Relaxed structures: amorphous Hf74La26 oxynitride with 27% N

A learned potential made each cell by melting and quenching, and DFT then relaxed it at 0 K.

A cell of the glass, with its volume free (Hf27La10N16O45), relaxed in r2SCAN+rVV10:
98
Lattice="11.0888 0 0 0 11.0888 0 0 0 11.0888" pbc="T T T"
O 7.944 0.155 0.417
O 10.605 2.863 0.476
O 8.322 5.424 0.849
O 1.747 4.431 0.915
Hf 1.041 6.6 1.029
O 3.063 10.32 0.989
Hf 3.809 3.942 1.054
O 2.738 1.982 1.243
O 5.274 2.456 1.293
O 8.233 7.932 1.278
N 7.864 2.415 1.631
O 10.687 0.661 1.727
Hf 6.645 6.447 1.652
N 5.314 8.124 1.712
Hf 9.212 3.928 1.847
Hf 3.298 8.493 1.889
Hf 0.81 2.334 2.058
O 1.174 8.529 2.22
Hf 8.636 0.403 2.316
N 5.165 4.97 2.251
O 2.775 6.477 2.297
O 10.838 6.001 2.471
O 9.662 9.823 2.788
La 4.055 0.673 2.978
Hf 6.371 3.314 2.961
Hf 0.503 10.211 3.035
N 10.651 3.338 3.23
O 6.936 10.437 3.2
O 1.47 0.944 3.508
La 9.384 7.7 3.467
O 3.822 9.545 3.518
N 2.384 3.845 3.732
N 8.085 4.29 3.678
N 7.163 7.078 3.748
Hf 5.822 8.675 3.75
Hf 3.774 5.487 3.893
O 8.776 1.213 4.12
O 5.949 1.744 4.111
Hf 0.613 5.019 4.159
O 4.617 7.208 4.599
N 5.35 4.382 4.918
N 0.259 9.519 4.949
O 3.576 1.355 5.057
Hf 9.322 3.029 5.085
O 2.093 6.317 5.069
Hf 7.235 0.189 5.212
Hf 1.796 2.358 5.155
Hf 7.071 5.435 5.231
O 10.54 6.47 5.267
N 0.125 3.717 5.718
O 5.878 9.676 5.674
O 8.6 9.834 5.807
Hf 0.984 7.862 5.89
Hf 4.839 2.66 5.97
Hf 10.3 10.897 6.315
O 0.897 0.956 6.402
N 6.2 1.263 6.641
N 9.026 1.414 6.572
N 8.188 4.106 6.564
O 6.838 6.736 6.849
La 4.536 7.833 6.765
N 2.847 2.867 6.992
O 2.36 8.561 7.176
La 10.596 5.143 7.506
O 10.993 7.616 7.598
La 8.621 8.218 7.58
Hf 7.607 2.274 7.7
O 5.363 3.472 7.871
Hf 1.675 1.605 8.137
O 10.47 10.316 8.174
La 5.261 10.898 8.21
O 4.253 6.116 8.266
Hf 3.514 4.211 8.573
O 3.051 0.193 8.67
O 1.595 4.986 8.749
O 11.07 2.597 8.864
La 6.812 5.197 8.864
O 8.914 6.192 8.896
O 7.338 0.684 9.09
O 4.965 8.693 9.13
La 1.21 8.945 9.223
O 7.625 3.104 9.727
O 2.552 2.665 9.797
O 8.537 8.738 9.754
La 9.924 0.739 10.058
O 1.076 0.257 10.151
Hf 4.431 6.885 10.168
Hf 0.768 3.909 10.295
N 4.312 4.765 10.434
O 5.072 0.577 10.523
N 6.394 6.805 10.63
Hf 3.017 0.706 10.749
O 10.818 5.54 10.769
Hf 9.186 7.022 10.768
Hf 6.761 1.788 10.983
O 2.655 7.601 10.989
O 10.984 7.977 11.004
La 6.663 9.261 11.029

A cell of the glass, with its volume free (Hf28La9N17O44), relaxed in r2SCAN+rVV10:
98
Lattice="10.9785 0 0 0 10.9785 0 0 0 10.9785" pbc="T T T"
La 0.967 10.341 0.12
Hf 5.224 3.235 0.337
O 5.209 5.263 0.261
Hf 1.361 6.379 0.339
Hf 5.99 7.123 0.406
Hf 9.197 8.16 0.364
O 10.43 1.44 0.607
O 7.269 8.761 0.639
O 7.642 0.632 0.688
O 7.961 6.281 0.688
O 1.024 4.462 1.231
Hf 1.577 2.409 1.409
O 2.932 6.702 1.439
N 10.71 7.127 1.379
O 3.512 3.127 1.562
N 9.494 9.772 1.872
O 5.507 10.388 1.87
N 2.519 0.632 2.042
O 8.658 2.82 2.098
La 9.817 4.89 2.062
La 3.593 8.862 2.101
O 5.987 3.106 2.258
Hf 9.665 0.87 2.417
O 5.7 7.124 2.473
N 1.422 9.357 2.57
La 3.991 5.167 2.817
La 4.519 1.221 3.005
Hf 10.663 8.539 3.031
La 7.349 9.633 3.095
N 0.39 1.912 3.195
N 8.616 7.423 3.715
Hf 1.614 0.111 3.806
N 8.108 0.905 3.833
Hf 7.317 2.87 3.767
Hf 6.713 6.64 4.247
O 3.992 10.079 4.153
O 0.194 5.125 4.301
O 8.467 4.606 4.369
N 10.52 10.376 4.503
N 2.806 4.369 4.602
O 3.15 7.18 4.603
Hf 1.077 3.143 4.78
N 5.829 4.81 4.808
O 5.525 2.137 4.903
O 0.25 7.612 4.866
Hf 9.618 6.256 5.138
O 5.931 8.285 5.136
N 2.477 1.664 5.209
Hf 9.336 0.866 5.546
Hf 1.662 6.05 5.582
Hf 3.852 8.711 5.583
Hf 4.185 3.361 5.837
O 2.13 9.973 5.818
O 10.476 2.514 5.878
O 7.893 2.524 5.995
O 7.757 6.456 6.161
Hf 0.24 9.305 6.157
Hf 7.32 4.432 6.336
O 1.345 4.3 6.713
O 8.082 10.697 6.68
O 10.655 6.069 6.854
Hf 2.067 0.709 7.047
O 1.721 7.689 7.109
O 3.78 4.978 7.176
N 10.948 0.148 7.27
O 4.11 1.648 7.428
O 5.881 3.763 7.51
La 6.96 8.334 7.473
O 4.608 8.518 7.462
O 9.804 8.612 7.463
La 6.515 1.382 7.657
O 8.521 4.613 7.987
La 10.39 3.165 8.092
O 1.769 2.405 8.27
Hf 2.323 4.435 8.49
Hf 0.125 7.224 8.503
Hf 9.294 10.598 8.46
N 2.784 10.548 8.798
N 8.775 1.552 8.916
Hf 5.008 5.131 8.916
O 7.087 10.148 9.02
Hf 3.297 8.499 9.118
O 3.414 6.29 9.234
O 6.529 6.509 9.266
Hf 3.38 1.473 9.447
O 0.799 5.41 9.391
O 9.381 6.97 9.583
N 3.901 3.559 9.654
Hf 8.243 5.276 9.86
N 1.415 8.072 10.006
O 9.895 9.613 10.082
O 6.997 3.541 10.303
O 5.142 1.216 10.489
O 1.796 1.56 10.629
O 9.592 4.029 10.604
N 4.736 8.688 10.652
Hf 8.602 2.178 10.858
Hf 6.152 10.377 10.887

A cell of the glass, with its volume free (Hf27La10N16O45), relaxed in r2SCAN+rVV10:
98
Lattice="11.0631 0 0 0 11.0631 0 0 0 11.0631" pbc="T T T"
Hf 4.3 9.573 0.041
La 8.07 0.718 0.137
Hf 1.176 5.783 0.098
O 5.062 7.718 0.076
N 5.803 4.647 0.57
O 0.552 4.127 0.722
O 3.144 6.027 0.783
Hf 1.188 10.597 1.026
La 7.236 7.641 1.143
O 5.422 10.704 1.2
Hf 7.899 4.345 1.424
O 9.07 6.025 1.392
Hf 10.369 8.127 1.442
La 4.608 2.062 1.461
O 2.918 9.44 1.56
O 2.015 1.258 1.684
O 0.794 6.84 1.856
Hf 4.753 5.624 1.964
O 7.761 9.919 2.037
O 7.046 2.417 2.127
N 11.049 9.749 2.452
O 9.284 3.571 2.724
O 6.698 5.685 2.785
O 5.488 8.197 2.803
O 4.561 3.961 3.089
La 10.725 5.253 3.23
O 9.253 7.939 3.248
Hf 5.946 10.245 3.208
O 9.789 0.95 3.282
O 1.66 4.118 3.423
O 4.677 0.726 3.609
La 0.845 1.795 3.561
La 2.371 8.512 3.576
Hf 9.193 10.089 3.592
Hf 8.192 2.077 3.682
O 7.404 0.29 4.142
O 4.275 6.208 4.23
O 1.848 10.748 4.528
Hf 6.157 4.709 4.556
Hf 3.144 4.212 4.732
O 7.253 8.916 4.737
Hf 5.629 7.706 4.864
N 4.428 9.419 5.011
N 7.558 3.394 5.106
O 2.576 2.246 5.235
O 10.109 6.253 5.27
Hf 3.687 0.359 5.355
O 10.554 3.669 5.408
Hf 8.858 7.808 5.452
N 9.901 9.585 5.517
N 7.252 6.155 5.629
N 4.901 3.943 5.997
N 1.805 8.22 5.958
O 0.07 1.157 6.124
Hf 8.961 4.659 6.15
Hf 0.73 10.159 6.188
N 2.158 4.686 6.456
O 5.297 0.857 6.63
Hf 0.942 2.904 6.742
O 8.054 1.235 6.818
Hf 6.487 2.592 6.758
O 5.421 7.775 6.965
Hf 3.498 8.729 6.97
N 2.773 10.574 7.194
La 0.886 6.477 7.353
La 6.933 10.187 7.432
O 8.127 8.085 7.524
O 9.636 5.859 7.676
Hf 3.69 4.164 7.814
Hf 6.756 6.263 7.823
Hf 9.779 1.053 7.858
N 7.632 4.101 7.874
O 2.399 2.562 8.13
O 0.255 10.842 8.184
O 5.215 2.87 8.343
N 10.531 2.96 8.331
O 10.95 8.34 8.296
N 5.073 5.461 8.731
La 4.089 0.94 8.903
N 2.873 8.023 8.926
O 8.5 11.061 9.059
Hf 9.261 7.574 9.224
Hf 1.335 9.432 9.216
Hf 9.284 4.482 9.286
O 5.346 10.052 9.347
O 2.303 5.248 9.42
N 7.757 6.242 9.639
Hf 6.352 3.751 9.867
Hf 3.89 6.538 9.924
O 10.627 6.115 9.967
O 2.603 10.678 10.345
La 1.23 2.381 10.429
O 6.14 1.804 10.497
O 3.47 2.518 10.636
N 8.315 3.416 10.707
O 10.896 0.6 11.027
O 9.033 8.56 10.973
O 0.677 8.779 10.989

A cell of the glass, with its volume free (Hf29La10N18O46), relaxed in r2SCAN+rVV10:
103
Lattice="11.3776 0 0 0 11.3776 0 0 0 11.3776" pbc="T T T"
O 7.551 4.941 0.109
O 1.479 5.211 0.072
O 4.511 9.751 0.061
O 9.391 11.313 0.068
Hf 1.008 7.166 0.203
O 7.703 7.667 0.243
La 3.376 0.502 0.302
O 10.826 2.635 0.535
O 4.494 7.127 0.626
Hf 11.208 0.641 0.806
La 7.146 0.397 1.208
O 10.852 8.068 1.197
O 6.826 2.771 1.335
Hf 1.337 3.385 1.301
La 9.024 3.802 1.729
La 5.963 5.835 1.653
Hf 8.917 8.079 1.706
Hf 3.667 8.706 1.687
N 1.58 1.392 1.815
O 4.964 0.762 1.921
N 1.97 7.459 2.092
O 3.048 4.006 2.166
N 11.118 10.756 2.463
O 8.571 6.324 2.551
N 8.08 9.751 2.606
O 0.126 4.191 2.735
N 2.576 10.167 2.687
O 8.842 1.353 2.763
Hf 0.661 8.98 2.765
La 4.71 2.627 3.108
O 4.929 8.899 3.245
Hf 1.5 0.457 3.636
O 4.611 6.021 3.635
La 2.343 5.606 3.684
Hf 9.499 11.139 3.734
O 6.529 4.2 3.812
O 10.694 8.085 3.964
O 1.848 2.611 4.207
O 9.223 3.855 4.21
Hf 6.877 9.311 4.245
Hf 11.082 2.969 4.39
O 6.397 1.384 4.494
Hf 3.447 9.735 4.587
N 11.071 0.911 4.71
O 1.267 9.726 4.793
La 9.316 6.278 4.887
N 7.09 7.472 5.031
N 3.23 0.47 5.105
Hf 5.95 5.836 5.068
O 0.424 6.011 5.115
Hf 7.594 2.871 5.175
O 5.359 10.127 5.436
N 8.342 10.315 5.394
O 2.874 7.84 5.457
Hf 0.668 7.951 5.666
O 4.435 2.902 5.804
Hf 5.143 0.787 5.977
Hf 2.425 2.553 6.097
O 9.124 2.133 6.274
N 0.33 3.16 6.267
O 7.226 4.593 6.25
O 2.594 4.729 6.265
O 10.259 8.165 6.573
Hf 10.851 1.18 6.826
O 4.962 5.999 6.83
Hf 0.751 4.992 7.07
O 10.103 5.435 7.14
N 6.475 2.187 7.22
Hf 9.028 9.655 7.203
Hf 3.151 6.986 7.397
Hf 5.42 3.984 7.492
O 1.6 1.269 7.603
N 1.097 7.103 7.553
La 5.985 8.947 7.576
O 5.112 11.184 7.784
N 10.519 10.781 7.925
La 8.837 3.705 8.274
N 3.632 8.753 8.256
Hf 10.245 7.053 8.464
N 8.396 7.96 8.458
O 7.79 10.825 8.585
O 3.991 3.448 8.684
Hf 6.392 0.95 8.831
N 10.487 2.063 8.758
O 1.343 4.115 8.834
La 1.232 9.708 9.017
O 6.653 4.644 9.058
Hf 1.016 2.085 9.365
O 3.29 6.325 9.397
O 5.898 7.546 9.428
Hf 9.38 0.506 9.556
O 9.414 5.681 9.669
N 7.902 1.962 9.926
Hf 7.59 6.572 9.938
O 11.34 7.921 9.929
Hf 3.077 4.487 10.176
Hf 4.154 8.088 10.186
N 0.897 0.252 10.462
O 5.321 1.486 10.478
Hf 6.402 3.322 10.812
O 2.321 2.702 10.905
O 2.267 8.607 11.007
O 4.754 4.376 11.321

A cell of the glass, with its volume free (Hf27La10N16O45), relaxed in r2SCAN+rVV10:
98
Lattice="11.0642 0 0 0 11.0642 0 0 0 11.0642" pbc="T T T"
O 5.258 5.057 0.091
O 7.831 5.039 0.246
O 10.455 6.962 0.373
O 1.202 9.495 0.49
Hf 5.022 0.381 0.889
O 5.951 2.363 1.027
O 10.928 3.647 1.041
Hf 7.347 9.286 1.142
O 4.2 9.499 1.052
La 3.677 3.636 1.192
Hf 0.919 5.866 1.254
Hf 10.661 10.467 1.305
Hf 6.534 6.111 1.484
N 2.561 7.084 1.609
La 8.818 3.18 1.902
Hf 2.522 9.018 1.973
O 3.701 1.315 2.09
O 6.27 10.654 2.344
O 1.887 4.476 2.409
O 9.018 9.699 2.405
O 10.308 1.055 2.451
N 6.94 7.826 2.621
O 5.155 5.343 2.846
O 7.795 5.271 2.946
O 0.685 9.785 2.966
La 9.153 7.359 3.283
O 0.371 6.695 3.379
La 0.996 2.654 3.617
N 7.864 1.753 3.731
La 5.392 1.929 3.796
Hf 8.971 0.131 3.931
La 2.93 6.087 3.894
O 2.939 8.723 3.919
O 9.983 3.819 3.965
O 3.581 3.383 4.051
La 5.57 9.157 4.124
Hf 6.375 5.623 4.53
Hf 0.975 8.777 4.721
O 4.972 7.061 4.914
N 5.107 0.103 5.2
Hf 8.757 2.862 5.245
O 10.146 1.22 5.271
O 6.905 3.833 5.295
O 1.459 4.495 5.31
O 7.891 6.769 5.38
O 10.103 8.251 5.389
N 7.899 10.13 5.352
O 1.947 1.68 5.654
La 10.765 5.793 5.747
O 1.663 7.251 5.9
Hf 3.171 3.553 6.023
N 1.317 10.016 6.233
N 4.755 4.995 6.345
Hf 3.517 11.03 6.475
Hf 6.731 0.242 6.647
Hf 8.241 8.445 6.585
O 9.609 4.057 6.656
Hf 0.533 0.761 6.819
N 4.481 2.195 6.805
O 6.253 8.505 6.817
O 3.681 8.93 6.897
O 7.605 2.074 6.996
Hf 4.635 7.06 6.954
Hf 5.992 3.573 7.254
Hf 1.801 8.405 7.714
O 5.063 0.007 7.871
O 2.431 3.62 8.012
N 2.168 0.605 8.16
O 2.977 6.587 8.177
O 7.848 10.438 8.192
N 10.202 1.429 8.252
Hf 9.143 3.237 8.421
O 0.392 6.911 8.4
N 8.678 7.581 8.542
N 7.383 4.423 8.657
O 5.6 6.858 8.702
Hf 3.538 1.998 8.817
Hf 1.519 5.225 8.828
O 0.359 9.488 8.877
O 5.289 2.901 9.237
O 10.821 4.127 9.176
La 5.679 9.404 9.183
O 2.895 8.958 9.424
Hf 7.367 6.365 9.52
Hf 9.111 0.382 9.625
Hf 10.26 8.041 9.748
Hf 1.868 10.671 9.962
O 3.821 0.429 10.292
N 8.482 2.238 10.298
O 2.301 2.516 10.492
Hf 0.336 2.619 10.486
Hf 6.737 3.441 10.476
La 3.823 6.981 10.57
N 0.015 0.626 10.74
N 2.071 5.324 10.686
O 6.669 10.693 10.827
O 9.279 9.629 10.895
N 6.668 7.672 11.017

A cell of the glass, with its volume free (Hf28La9N17O44), relaxed in r2SCAN+rVV10:
98
Lattice="11.0224 0 0 0 11.0224 0 0 0 11.0224" pbc="T T T"
O 8.15 2.881 0.044
La 3.632 10.245 0.013
Hf 6.071 2.46 0.125
N 9.336 10.85 0.492
O 1.939 8.529 0.609
Hf 7.409 9.796 0.635
Hf 0.036 4.052 0.694
N 6.518 4.616 0.78
Hf 9.562 7.009 0.804
Hf 0.082 9.756 0.781
O 7.81 7.788 1.223
O 4.855 1.398 1.313
O 3.929 5.888 1.252
O 5.403 9.445 1.267
Hf 8.212 3.976 1.882
O 9.879 5.353 1.994
O 10.008 2.841 2.096
O 1.465 4.331 2.099
O 10.625 8.118 2.136
La 1.991 6.814 2.274
La 3.554 3.153 2.402
La 5.869 6.507 2.428
O 7.24 10.701 2.448
O 3.181 10.961 2.529
O 7.256 2.358 2.554
O 0.145 10.54 2.68
Hf 5.269 11.014 2.85
La 9.106 0.721 3.101
O 5.159 4.38 3.703
O 3.969 7.004 3.731
Hf 1.686 0.281 3.825
O 1.721 2.403 3.939
O 8.182 4.425 3.918
La 10.884 4.249 4.035
N 5.067 1.568 4.226
O 0.446 6.734 4.162
Hf 10.709 8.883 4.204
O 8.693 9.295 4.336
Hf 6.525 3.034 4.365
N 1.88 9.275 4.474
O 7.209 6.882 4.69
N 5.334 9.832 4.658
Hf 3.67 8.495 4.998
N 10.77 11.003 5.145
Hf 7.011 8.783 5.289
O 8.13 1.734 5.55
O 1.871 4.686 5.65
N 2.395 0.678 5.791
Hf 4.465 0.562 5.912
La 4.309 5.319 6.046
O 10.076 5.303 6.041
Hf 8.062 5.533 5.957
Hf 1.978 2.656 6.061
N 6.625 4.092 6.216
Hf 0.858 6.631 6.167
O 10.939 2.701 6.27
N 10.947 8.476 6.264
N 2.762 7.249 6.426
Hf 9.859 1.063 6.522
O 3.994 2.703 6.628
Hf 1.423 9.951 6.614
O 3.598 9.797 6.745
N 5.412 7.48 6.784
O 7.548 9.239 7.157
O 5.825 0.862 7.405
Hf 7.147 2.56 7.442
N 8.189 6.289 7.945
O 0.246 0.198 7.952
Hf 3.733 8.188 8.008
O 8.585 0.542 8.231
O 1.823 2.841 8.168
O 0.449 6.56 8.241
La 10.773 4.29 8.29
La 9.734 8.539 8.257
N 8.705 3.289 8.422
Hf 6.678 7.56 8.375
O 3.78 4.846 8.5
O 1.844 9.026 8.567
Hf 3.988 2.87 8.7
Hf 6.727 10.589 8.686
O 5.143 9.321 9.025
N 6.037 3.22 9.143
O 3.325 1.042 9.403
Hf 1.285 1.219 9.367
Hf 7.65 4.707 9.663
O 3.421 7.118 9.75
O 7.65 8.961 9.688
O 6.148 6.232 9.761
Hf 1.361 7.397 9.923
Hf 9.045 1.374 10.15
N 10.951 2.505 10.254
N 6.843 0.554 10.446
Hf 4.457 5.383 10.412
N 10.507 8.213 10.455
O 9.412 5.197 10.585
O 4.004 3.403 10.839
O 1.354 0.038 10.97
O 0.993 5.725 10.967
